Relaxed structures: Fm-3m Cu(111) on P-3m1 Mg3Sb2(10-11)

14 cells of Cu(111) on 2 of Mg3Sb2(10-11), with [11-2] along [2-1-1-3]; the film is strained by +0.5% and −3.5% in the plane and +1.1% along its normal. The learned potential PET-MAD placed the film on the substrate, for up to three pairs of terminations. DFT then relaxed up to 6 Å on each side of the interface, with the rest of the substrate held and the rest of the film rigid, and the same atoms of each slab alone.

The interface (Cu84Mg42Sb28), relaxed in r2SCAN+rVV10:
154
Lattice="2.2795 8.2143 0 -9.1181 0 0 0 0 48" pbc="T T F"
Mg -4.562 1.534 6.787
Mg -0.003 1.534 6.787
Sb -6.842 3.074 7.156
Sb -2.283 3.074 7.156
Mg -4.56 5.121 7.841
Mg -0.001 5.121 7.841
Sb -6.842 7.112 7.798
Sb -2.283 7.112 7.798
Mg -6.842 0.375 8.636
Mg -2.283 0.375 8.636
Mg -6.836 3.335 9.988
Mg -2.277 3.335 9.988
Sb -4.561 4.881 10.714
Sb -0.001 4.881 10.714
Mg -6.835 6.996 10.921
Mg -2.275 6.996 10.921
Sb -6.839 0.794 11.42
Sb -2.28 0.794 11.42
Mg -4.559 2.308 12.09
Mg 0 2.308 12.09
Mg -4.559 5.255 13.477
Mg 0 5.255 13.477
Sb -6.839 6.769 14.148
Sb -2.28 6.769 14.148
Mg -6.839 0.623 14.515
Mg -2.28 0.623 14.515
Sb -4.559 2.692 14.882
Sb 0 2.692 14.882
Mg -6.839 4.206 15.553
Mg -2.279 4.206 15.553
Mg -6.839 7.153 16.939
Mg -2.279 7.153 16.939
Sb -6.839 0.453 17.61
Sb -2.279 0.453 17.61
Mg -4.559 2.521 17.977
Mg 0 2.521 17.977
Sb -6.839 4.589 18.344
Sb -2.279 4.589 18.344
Mg -4.559 6.104 19.015
Mg 0 6.104 19.015
Mg -6.839 0.836 20.401
Mg -2.28 0.836 20.401
Sb -4.559 2.35 21.072
Sb 0 2.35 21.072
Mg -6.839 4.419 21.439
Mg -2.279 4.419 21.439
Sb -4.559 6.487 21.806
Sb 0 6.487 21.806
Mg -6.839 8.002 22.477
Mg -2.279 8.002 22.477
Mg -4.559 2.734 23.864
Mg 0 2.734 23.864
Sb -6.837 4.248 24.552
Sb -2.294 4.235 24.563
Mg -4.555 6.358 24.786
Mg 0 6.329 24.874
Sb -4.554 0.118 25.269
Sb 0.022 0.123 25.273
Mg -2.271 1.641 25.88
Mg -6.827 1.658 25.858
Mg -6.816 4.845 27.29
Mg -2.325 4.835 27.299
Sb -0.005 6.219 28.161
Sb -4.56 6.274 28.419
Mg -6.843 8.182 28.53
Mg -2.245 8.171 28.496
Sb -6.84 2.009 28.626
Sb -2.324 2.022 28.655
Mg -4.606 3.561 28.99
Mg -0.028 3.567 29.045
Cu -0.174 6.308 30.878
Cu -5.096 7.507 30.938
Cu -3.108 0.459 30.987
Cu -5.536 1.065 30.952
Cu -8.016 1.654 31.008
Cu -4.407 5.176 31.039
Cu -2.628 6.932 31.003
Cu -1.301 2.233 31.1
Cu -6.223 3.394 31.113
Cu -1.954 4.569 31.1
Cu -6.866 5.762 31.053
Cu 1.609 8.093 31.13
Cu -3.723 2.805 31.215
Cu 0.491 4.02 31.372
Cu -4.481 0.129 33.06
Cu -6.911 0.702 33.067
Cu -0.234 1.304 33.141
Cu -5.791 4.813 33.126
Cu -1.526 5.994 33.079
Cu -3.987 6.581 33.104
Cu -6.396 7.166 33.125
Cu 0.231 7.748 33.103
Cu -2.68 1.856 33.197
Cu -5.144 2.448 33.163
Cu -7.559 3.022 33.245
Cu -0.941 3.625 33.233
Cu -3.347 4.244 33.158
Cu 0.913 5.454 33.199
Cu -8.271 0.366 35.188
Cu -1.598 0.944 35.222
Cu -4.06 1.526 35.222
Cu -6.487 2.109 35.244
Cu -2.285 3.296 35.245
Cu -4.71 3.884 35.21
Cu -7.143 4.474 35.231
Cu -0.476 5.065 35.215
Cu -2.904 5.652 35.195
Cu -5.35 6.227 35.209
Cu 1.333 6.835 35.212
Cu -1.124 7.407 35.176
Cu -3.557 7.989 35.173
Cu 0.173 2.708 35.256
Cu -2.989 0.575 37.296
Cu -5.431 1.162 37.296
Cu -7.874 1.749 37.296
Cu -1.198 2.335 37.296
Cu -3.64 2.922 37.296
Cu -6.083 3.509 37.296
Cu 0.593 4.096 37.296
Cu -1.849 4.682 37.296
Cu -4.292 5.269 37.296
Cu -6.734 5.856 37.296
Cu -0.058 6.442 37.296
Cu -2.501 7.029 37.296
Cu -4.943 7.616 37.296
Cu 1.733 8.203 37.296
Cu -4.379 0.185 39.346
Cu -6.822 0.772 39.346
Cu -0.146 1.358 39.346
Cu -2.588 1.945 39.346
Cu -5.03 2.532 39.346
Cu -7.473 3.119 39.346
Cu -0.797 3.705 39.346
Cu -3.239 4.292 39.346
Cu -5.682 4.879 39.346
Cu 0.994 5.465 39.346
Cu -1.448 6.052 39.346
Cu -3.891 6.639 39.346
Cu -6.333 7.226 39.346
Cu 0.343 7.812 39.346
Cu -8.206 0.389 41.395
Cu -1.53 0.975 41.395
Cu -3.972 1.562 41.395
Cu -6.415 2.149 41.395
Cu 0.261 2.736 41.395
Cu -2.181 3.322 41.395
Cu -4.624 3.909 41.395
Cu -7.066 4.496 41.395
Cu -0.39 5.082 41.395
Cu -2.833 5.669 41.395
Cu -5.275 6.256 41.395
Cu 1.401 6.843 41.395
Cu -1.041 7.429 41.395
Cu -3.484 8.016 41.395

The strained slab of Fm-3m Cu(111) alone (Cu84), relaxed in r2SCAN+rVV10:
84
Lattice="2.2795 8.2143 0 -9.1181 0 0 0 0 24" pbc="T T F"
Cu -3.1 0.452 6.817
Cu -5.542 1.038 6.817
Cu -7.985 1.625 6.817
Cu -1.309 2.212 6.817
Cu -3.751 2.799 6.817
Cu -6.194 3.385 6.817
Cu 0.482 3.972 6.817
Cu -1.96 4.559 6.817
Cu -4.402 5.145 6.817
Cu -6.845 5.732 6.817
Cu -0.169 6.319 6.817
Cu -2.611 6.906 6.817
Cu -5.054 7.492 6.817
Cu 1.622 8.079 6.817
Cu -4.472 0.088 8.882
Cu -6.915 0.674 8.882
Cu -0.239 1.261 8.882
Cu -2.681 1.848 8.882
Cu -5.123 2.435 8.881
Cu -7.566 3.021 8.881
Cu -0.89 3.608 8.881
Cu -3.332 4.195 8.881
Cu -5.775 4.781 8.881
Cu 0.901 5.368 8.881
Cu -1.541 5.955 8.881
Cu -3.984 6.542 8.881
Cu -6.426 7.128 8.881
Cu 0.25 7.715 8.882
Cu -8.282 0.327 10.948
Cu -1.606 0.914 10.948
Cu -4.049 1.5 10.948
Cu -6.491 2.087 10.948
Cu 0.185 2.674 10.948
Cu -2.257 3.261 10.948
Cu -4.7 3.847 10.948
Cu -7.142 4.434 10.948
Cu -0.466 5.021 10.948
Cu -2.909 5.607 10.948
Cu -5.351 6.194 10.948
Cu 1.325 6.781 10.948
Cu -1.118 7.368 10.948
Cu -3.56 7.954 10.948
Cu -2.989 0.527 13.027
Cu -5.432 1.114 13.027
Cu -7.874 1.7 13.027
Cu -1.198 2.287 13.027
Cu -3.641 2.874 13.027
Cu -6.083 3.461 13.027
Cu 0.593 4.048 13.027
Cu -1.85 4.634 13.027
Cu -4.292 5.221 13.027
Cu -6.734 5.808 13.027
Cu -0.059 6.394 13.027
Cu -2.501 6.981 13.027
Cu -4.943 7.568 13.027
Cu 1.732 8.155 13.027
Cu -4.38 0.137 15.077
Cu -6.822 0.724 15.077
Cu -0.146 1.31 15.077
Cu -2.588 1.897 15.077
Cu -5.031 2.484 15.077
Cu -7.473 3.07 15.077
Cu -0.797 3.657 15.077
Cu -3.24 4.244 15.077
Cu -5.682 4.831 15.077
Cu 0.994 5.417 15.077
Cu -1.449 6.004 15.077
Cu -3.891 6.591 15.077
Cu -6.333 7.178 15.077
Cu 0.342 7.764 15.077
Cu -8.206 0.341 17.126
Cu -1.53 0.927 17.126
Cu -3.973 1.514 17.126
Cu -6.415 2.101 17.126
Cu 0.261 2.688 17.126
Cu -2.182 3.274 17.126
Cu -4.624 3.861 17.126
Cu -7.066 4.448 17.126
Cu -0.391 5.034 17.126
Cu -2.833 5.621 17.126
Cu -5.275 6.208 17.126
Cu 1.4 6.795 17.126
Cu -1.042 7.381 17.126
Cu -3.484 7.968 17.126
